Relaxed structures from a DFT study of Si at the Σ7 (0001) twist grain boundary in hcp Ru

They can include metastable forms and reference structures, such as a clean host or a free molecule. Learned potentials proposed many of the starting structures, and made any amorphous part.

A periodic cell (252 Ru and 1 Si atoms), relaxed in r2SCAN with the first 42 atoms held:
253
Lattice="12.3917 0 0 -6.1959 10.7316 0 0 0 25.8435" pbc="T T T"
Ru 8.261 0 1.094
Ru 2.065 3.577 1.094
Ru -4.131 7.154 1.094
Ru 5.596 0.525 1.155
Ru 2.943 1.006 1.155
Ru 0.365 1.547 1.186
Ru 10.049 2.046 1.155
Ru 7.354 2.487 1.186
Ru 4.674 3.119 1.186
Ru -0.6 4.102 1.155
Ru 9.139 4.584 1.155
Ru 6.561 5.124 1.186
Ru 3.853 5.623 1.155
Ru 1.158 6.065 1.186
Ru -1.523 6.697 1.186
Ru 5.596 7.679 1.155
Ru 2.943 8.161 1.155
Ru 0.365 8.702 1.186
Ru -2.343 9.2 1.155
Ru -5.039 9.642 1.186
Ru 4.674 10.274 1.186
Ru 4.131 0 24.749
Ru 6.796 0.525 24.688
Ru 9.449 1.006 24.688
Ru -0.365 1.547 24.658
Ru 2.343 2.046 24.688
Ru 5.038 2.487 24.658
Ru 7.718 3.119 24.658
Ru -2.065 3.577 24.749
Ru 0.6 4.102 24.688
Ru 3.253 4.584 24.688
Ru 5.831 5.124 24.658
Ru 8.539 5.623 24.688
Ru -1.158 6.065 24.658
Ru 1.522 6.697 24.658
Ru 4.131 7.154 24.749
Ru 6.796 7.679 24.688
Ru -2.943 8.161 24.688
Ru -0.365 8.702 24.658
Ru 2.343 9.2 24.688
Ru 5.038 9.642 24.658
Ru -4.674 10.274 24.658
Ru 11.226 1.053 3.249
Ru 8.57 1.541 3.249
Ru 5.888 2.057 3.247
Ru 3.242 2.566 3.248
Ru 0.599 3.09 3.248
Ru 7.689 4.084 3.248
Ru 5.031 4.631 3.248
Ru 2.376 5.12 3.248
Ru -0.308 5.634 3.248
Ru 6.794 6.665 3.25
Ru 1.493 7.661 3.249
Ru -1.163 8.207 3.249
Ru -3.822 8.696 3.25
Ru 5.889 9.21 3.25
Ru 0.6 10.243 3.249
Ru 4.139 0.014 3.29
Ru 1.492 0.506 3.251
Ru -2.059 3.591 3.289
Ru -2.954 6.142 3.251
Ru 4.138 7.169 3.292
Ru 3.242 9.719 3.251
Ru 2.08 3.607 5.347
Ru 8.276 0.026 5.355
Ru 5.626 0.537 5.367
Ru 2.969 1.053 5.367
Ru 0.317 1.565 5.377
Ru 10.04 2.074 5.37
Ru 7.389 2.575 5.382
Ru 4.736 3.102 5.375
Ru -0.58 4.117 5.368
Ru 9.164 4.624 5.369
Ru 6.512 5.135 5.379
Ru 3.849 5.65 5.371
Ru 1.192 6.154 5.382
Ru -1.463 6.676 5.375
Ru -4.113 7.179 5.355
Ru 5.617 7.69 5.371
Ru 2.967 8.203 5.369
Ru 0.319 8.714 5.379
Ru -2.344 9.223 5.369
Ru -5.005 9.73 5.377
Ru 4.731 10.248 5.378
Ru 4.167 0.036 7.505
Ru 1.502 0.556 7.503
Ru 11.221 1.063 7.488
Ru 8.575 1.572 7.529
Ru 5.92 2.089 7.512
Ru 3.272 2.614 7.512
Ru 0.61 3.132 7.514
Ru -2.049 3.619 7.543
Ru 7.696 4.123 7.517
Ru 5.043 4.65 7.515
Ru 2.382 5.154 7.526
Ru -0.279 5.668 7.515
Ru -2.926 6.168 7.524
Ru 6.806 6.684 7.509
Ru 4.149 7.195 7.547
Ru 1.502 7.701 7.52
Ru -1.146 8.222 7.515
Ru -3.808 8.727 7.514
Ru 5.918 9.239 7.514
Ru 3.265 9.749 7.529
Ru 0.618 10.264 7.53
Ru 8.291 0.049 9.617
Ru 5.633 0.559 9.648
Ru 3.057 1.104 9.57
Ru 0.278 1.635 9.565
Ru 4.75 3.148 9.643
Ru 2.094 3.628 9.605
Ru 9.183 4.651 9.647
Ru -1.459 6.719 9.642
Ru -4.107 7.182 9.578
Ru 5.633 7.691 9.636
Ru -2.303 9.268 9.619
Ru -4.985 9.759 9.628
Ru 4.733 10.297 9.642
Ru 10.047 2.096 9.656
Ru 7.396 2.593 9.66
Ru -0.578 4.159 9.653
Ru 6.542 5.167 9.654
Ru 3.855 5.671 9.662
Ru 1.2 6.172 9.664
Ru 2.995 8.235 9.65
Ru 0.354 8.74 9.659
Ru 1.568 0.869 11.51
Ru -3.669 8.619 11.632
Ru 11.28 1.156 11.729
Ru 5.877 2.099 11.723
Ru 7.747 4.103 11.727
Ru 5.088 4.746 11.743
Ru -0.328 5.703 11.724
Ru 1.564 7.677 11.732
Ru -1.097 8.316 11.742
Ru 5.784 9.187 11.666
Ru 4.179 0.046 11.805
Ru 8.567 1.583 11.755
Ru 3.335 2.666 11.781
Ru 0.573 3.162 11.767
Ru -2.025 3.604 11.831
Ru 2.364 5.161 11.75
Ru -2.918 6.187 11.769
Ru 6.819 6.684 11.758
Ru 4.159 7.175 11.824
Ru 3.279 9.802 11.771
Ru 0.605 10.276 11.759
Si -4.889 9.98 12.919
Ru 2.064 3.541 14.019
Ru 8.248 7.086 14.038
Ru 2.064 10.683 14.013
Ru 10.837 0.382 14.116
Ru 3.82 1.483 14.087
Ru 6.519 1.968 14.116
Ru 9.112 2.518 14.09
Ru -0.653 2.988 14.073
Ru 4.633 3.95 14.1
Ru 7.319 4.59 14.122
Ru -2.398 5.068 14.086
Ru 0.332 5.537 14.113
Ru 2.912 6.101 14.094
Ru 5.556 6.511 14.064
Ru -1.552 7.522 14.102
Ru 1.096 8.162 14.121
Ru 3.749 8.652 14.077
Ru -0.622 10.162 14.075
Ru 1.135 1.126 14.18
Ru -3.104 9.598 14.212
Ru 6.236 8.941 14.334
Ru 6.762 0.452 16.196
Ru 9.406 0.981 16.187
Ru -0.354 1.483 16.202
Ru 2.355 2.008 16.209
Ru 4.995 2.482 16.19
Ru 7.65 3.027 16.183
Ru 10.301 3.526 16.226
Ru 0.564 4.019 16.194
Ru 3.214 4.556 16.181
Ru 5.847 5.043 16.2
Ru 8.531 5.573 16.196
Ru -1.194 6.054 16.185
Ru 1.453 6.604 16.18
Ru 4.103 7.104 16.238
Ru -2.979 8.091 16.224
Ru -0.35 8.634 16.202
Ru 2.308 9.152 16.191
Ru -4.745 10.168 16.217
Ru 6.769 7.532 16.274
Ru 4.922 9.672 16.278
Ru -2.076 10.696 16.265
Ru 1.155 0.984 18.33
Ru 3.812 1.494 18.335
Ru 6.475 2.003 18.327
Ru 9.124 2.517 18.315
Ru -0.613 3.027 18.315
Ru 2.042 3.539 18.297
Ru 4.692 4.038 18.328
Ru 7.349 4.558 18.332
Ru -2.382 5.062 18.314
Ru 0.279 5.578 18.324
Ru 2.926 6.089 18.317
Ru 5.57 6.588 18.332
Ru 8.25 7.104 18.339
Ru -1.496 7.612 18.329
Ru 1.15 8.137 18.328
Ru 3.79 8.635 18.33
Ru 6.467 9.151 18.342
Ru -3.264 9.664 18.33
Ru -0.607 10.179 18.321
Ru 2.039 10.694 18.301
Ru 10.886 0.48 18.356
Ru 6.774 0.484 20.474
Ru 9.421 0.999 20.474
Ru -0.313 1.51 20.466
Ru 2.346 2.022 20.472
Ru 5.006 2.524 20.464
Ru 7.661 3.045 20.462
Ru 10.313 3.551 20.489
Ru 0.577 4.061 20.474
Ru 3.228 4.574 20.473
Ru 5.878 5.079 20.469
Ru 8.545 5.59 20.477
Ru -1.19 6.098 20.465
Ru 1.464 6.622 20.462
Ru 4.113 7.127 20.497
Ru 6.769 7.634 20.477
Ru -2.963 8.15 20.476
Ru -0.316 8.66 20.469
Ru 2.342 9.175 20.476
Ru 4.999 9.675 20.467
Ru -4.732 10.2 20.468
Ru -2.077 10.704 20.489
Ru 10.898 0.482 22.595
Ru 1.164 1.025 22.594
Ru 3.821 1.514 22.594
Ru 6.503 2.03 22.595
Ru 9.147 2.538 22.596
Ru -0.6 3.063 22.592
Ru 2.057 3.563 22.552
Ru 4.701 4.058 22.595
Ru 7.359 4.603 22.598
Ru -2.375 5.089 22.595
Ru 0.308 5.607 22.594
Ru 2.949 6.113 22.596
Ru 5.595 6.639 22.595
Ru 8.253 7.139 22.555
Ru -1.492 7.635 22.596
Ru 1.163 8.18 22.596
Ru 3.819 8.667 22.596
Ru 6.503 9.184 22.593
Ru -3.246 9.692 22.595
Ru -0.6 10.218 22.593
Ru 2.057 10.718 22.556

A slab (251 Ru and 1 Si atoms), relaxed in r2SCAN with the first 42 atoms held:
252
Lattice="12.3917 0 0 -6.1959 10.7316 0 0 0 36.44" pbc="T T F"
Ru -0.404 1.616 17.037
Ru 4.999 2.562 17.022
Ru 7.678 3.186 17.038
Ru 5.791 5.193 17.037
Ru -1.197 6.139 17.022
Ru 1.482 6.764 17.038
Ru -0.404 8.771 17.037
Ru 4.999 9.717 17.022
Ru -4.714 10.341 17.038
Ru 4.094 0.047 17.108
Ru 6.776 0.592 17.065
Ru 9.41 1.075 17.054
Ru 2.312 2.092 17.068
Ru 10.29 3.625 17.108
Ru 0.58 4.17 17.065
Ru 3.214 4.652 17.054
Ru 8.508 5.67 17.068
Ru 4.094 7.202 17.108
Ru 6.776 7.747 17.065
Ru -2.982 8.229 17.054
Ru 2.312 9.247 17.068
Ru 2.089 3.521 19.33
Ru 8.285 7.098 19.33
Ru 2.089 10.676 19.33
Ru 5.636 0.456 19.384
Ru 2.968 0.955 19.371
Ru 0.403 1.478 19.4
Ru 10.098 1.994 19.373
Ru 7.394 2.418 19.402
Ru 4.719 3.048 19.416
Ru -0.56 4.034 19.384
Ru 9.164 4.532 19.371
Ru 6.599 5.055 19.4
Ru 3.901 5.571 19.373
Ru 1.198 5.995 19.402
Ru -1.477 6.625 19.416
Ru 5.636 7.611 19.384
Ru 2.968 8.11 19.371
Ru 0.403 8.633 19.4
Ru -2.294 9.148 19.373
Ru -4.998 9.573 19.402
Ru 4.719 10.202 19.416
Ru 8.231 0.048 6.501
Ru 10.885 0.558 6.504
Ru 1.15 1.072 6.503
Ru 3.805 1.583 6.502
Ru 6.462 2.091 6.504
Ru 9.115 2.602 6.502
Ru -0.618 3.114 6.502
Ru 2.035 3.625 6.501
Ru 4.689 4.135 6.504
Ru 7.346 4.649 6.503
Ru -2.391 5.16 6.502
Ru 0.266 5.669 6.504
Ru 2.919 6.179 6.502
Ru 5.578 6.691 6.502
Ru 8.231 7.202 6.501
Ru -1.507 7.712 6.504
Ru 1.15 8.227 6.503
Ru 3.805 8.737 6.502
Ru 6.462 9.246 6.504
Ru -3.277 9.757 6.502
Ru -0.618 10.268 6.502
Ru 4.101 0.05 8.549
Ru 6.755 0.561 8.547
Ru 9.412 1.073 8.546
Ru -0.325 1.583 8.545
Ru 2.331 2.094 8.547
Ru 4.986 2.605 8.545
Ru 7.642 3.116 8.545
Ru -2.095 3.627 8.549
Ru 0.56 4.139 8.547
Ru 3.216 4.651 8.546
Ru 5.871 5.16 8.545
Ru 8.527 5.671 8.547
Ru -1.21 6.183 8.545
Ru 1.446 6.694 8.545
Ru 4.101 7.204 8.549
Ru 6.756 7.716 8.547
Ru -2.98 8.228 8.546
Ru -0.325 8.738 8.545
Ru 2.331 9.248 8.547
Ru 4.986 9.76 8.545
Ru -4.75 10.271 8.545
Ru 8.23 0.052 10.673
Ru 10.885 0.564 10.687
Ru 1.15 1.074 10.684
Ru 3.803 1.584 10.679
Ru 6.46 2.095 10.685
Ru 9.116 2.607 10.68
Ru -0.622 3.119 10.679
Ru 2.034 3.629 10.673
Ru 4.689 4.141 10.686
Ru 7.346 4.651 10.684
Ru -2.393 5.161 10.679
Ru 0.264 5.672 10.685
Ru 2.92 6.184 10.68
Ru 5.574 6.696 10.679
Ru 8.23 7.206 10.673
Ru -1.507 7.718 10.686
Ru 1.15 8.228 10.684
Ru 3.803 8.738 10.679
Ru 6.46 9.249 10.685
Ru -3.276 9.761 10.68
Ru -0.622 10.273 10.679
Ru 4.1 0.054 12.846
Ru 6.756 0.567 12.835
Ru 9.407 1.078 12.837
Ru -0.334 1.59 12.832
Ru 2.33 2.099 12.836
Ru 4.988 2.606 12.83
Ru 7.641 3.13 12.832
Ru -2.096 3.632 12.846
Ru 0.56 4.144 12.835
Ru 3.211 4.656 12.837
Ru 5.862 5.167 12.832
Ru 8.526 5.676 12.836
Ru -1.208 6.183 12.831
Ru 1.446 6.707 12.832
Ru 4.1 7.209 12.846
Ru 6.756 7.721 12.835
Ru -2.985 8.233 12.837
Ru -0.334 8.744 12.832
Ru 2.33 9.254 12.836
Ru 4.988 9.76 12.83
Ru -4.75 10.284 12.832
Ru 8.226 0.054 14.925
Ru 2.03 3.631 14.926
Ru 8.226 7.208 14.926
Ru 10.872 0.558 14.966
Ru 1.136 1.099 14.961
Ru 3.794 1.583 14.961
Ru 6.477 2.102 14.962
Ru 9.117 2.613 14.969
Ru -0.62 3.137 14.962
Ru 4.676 4.135 14.966
Ru 7.332 4.676 14.961
Ru -2.401 5.161 14.961
Ru 0.282 5.679 14.961
Ru 2.922 6.19 14.969
Ru 5.575 6.714 14.962
Ru -1.52 7.712 14.966
Ru 1.136 8.254 14.961
Ru 3.794 8.738 14.961
Ru 6.478 9.256 14.961
Ru -3.274 9.768 14.969
Ru -0.621 10.291 14.961
Ru 1.522 0.433 21.479
Ru 11.258 0.98 21.476
Ru 8.604 1.471 21.478
Ru 5.921 1.981 21.471
Ru 3.27 2.494 21.48
Ru 0.629 3.009 21.467
Ru 10.356 3.518 21.511
Ru 7.719 4.01 21.48
Ru 5.061 4.557 21.477
Ru 2.411 5.046 21.475
Ru -0.274 5.559 21.483
Ru -2.927 6.07 21.475
Ru 6.824 6.588 21.47
Ru 4.162 7.096 21.512
Ru 1.522 7.59 21.476
Ru -1.134 8.136 21.474
Ru -3.788 8.624 21.476
Ru 5.92 9.135 21.473
Ru 3.271 9.648 21.479
Ru 0.628 10.165 21.472
Ru -2.033 10.672 21.513
Ru 5.641 0.45 23.604
Ru 2.988 0.963 23.604
Ru 0.341 1.47 23.605
Ru 10.067 1.985 23.603
Ru 7.409 2.49 23.608
Ru 4.756 3.013 23.61
Ru 2.101 3.521 23.599
Ru -0.554 4.026 23.597
Ru 9.182 4.541 23.608
Ru 6.534 5.051 23.608
Ru 3.876 5.563 23.603
Ru 1.215 6.067 23.601
Ru -1.441 6.591 23.603
Ru -4.096 7.098 23.591
Ru 5.641 7.605 23.603
Ru 2.989 8.121 23.601
Ru 0.338 8.627 23.614
Ru -2.324 9.143 23.603
Ru -4.982 9.644 23.608
Ru 4.755 10.168 23.609
Ru 2.102 10.675 23.594
Ru 0.63 3.006 25.747
Ru 2.402 5.049 25.748
Ru -2.923 6.075 25.747
Ru 1.512 7.616 25.742
Ru -1.146 8.127 25.742
Ru 1.509 0.456 25.757
Ru 11.246 0.968 25.76
Ru 8.592 1.477 25.763
Ru 5.936 1.987 25.755
Ru 3.276 2.502 25.764
Ru 10.354 3.518 25.753
Ru 7.71 4.035 25.76
Ru 5.048 4.544 25.756
Ru -0.26 5.566 25.756
Ru 6.821 6.589 25.761
Ru 4.163 7.098 25.773
Ru -3.799 8.629 25.767
Ru 5.936 9.142 25.759
Ru 3.279 9.653 25.763
Ru 0.625 10.162 25.764
Ru -2.03 10.674 25.769
Ru -0.554 4.037 27.847
Ru 1.211 6.076 27.85
Ru 5.645 0.455 27.895
Ru 2.989 0.968 27.894
Ru 0.331 1.482 27.9
Ru 10.068 1.992 27.898
Ru 7.411 2.504 27.895
Ru 4.753 3.009 27.897
Ru 2.099 3.522 27.89
Ru 9.182 4.547 27.892
Ru 6.523 5.053 27.895
Ru 3.868 5.565 27.898
Ru -1.436 6.587 27.852
Ru -4.093 7.097 27.896
Ru 5.647 7.609 27.895
Ru 2.982 8.123 27.898
Ru 0.331 8.631 27.895
Ru -2.323 9.141 27.899
Ru -4.982 9.66 27.896
Ru 4.752 10.162 27.897
Ru 2.099 10.681 27.893
Ru 1.497 0.49 29.939
Ru 11.257 0.97 29.936
Ru 8.603 1.52 29.94
Ru 5.933 1.99 29.934
Ru 3.273 2.514 29.945
Ru 0.622 2.996 29.945
Ru 10.351 3.509 29.947
Ru 7.722 4.035 29.943
Ru 5.013 4.54 29.938
Ru 2.415 5.059 29.945
Si -0.262 5.566 29.908
Ru -2.931 6.086 29.945
Ru 6.856 6.587 29.941
Ru 4.16 7.111 29.939
Ru 1.526 7.616 29.944
Ru -1.155 8.141 29.946
Ru -3.808 8.627 29.937
Ru 5.934 9.143 29.94
Ru 3.259 9.624 29.941
Ru 0.616 10.153 29.945
Ru -2.006 10.65 29.942
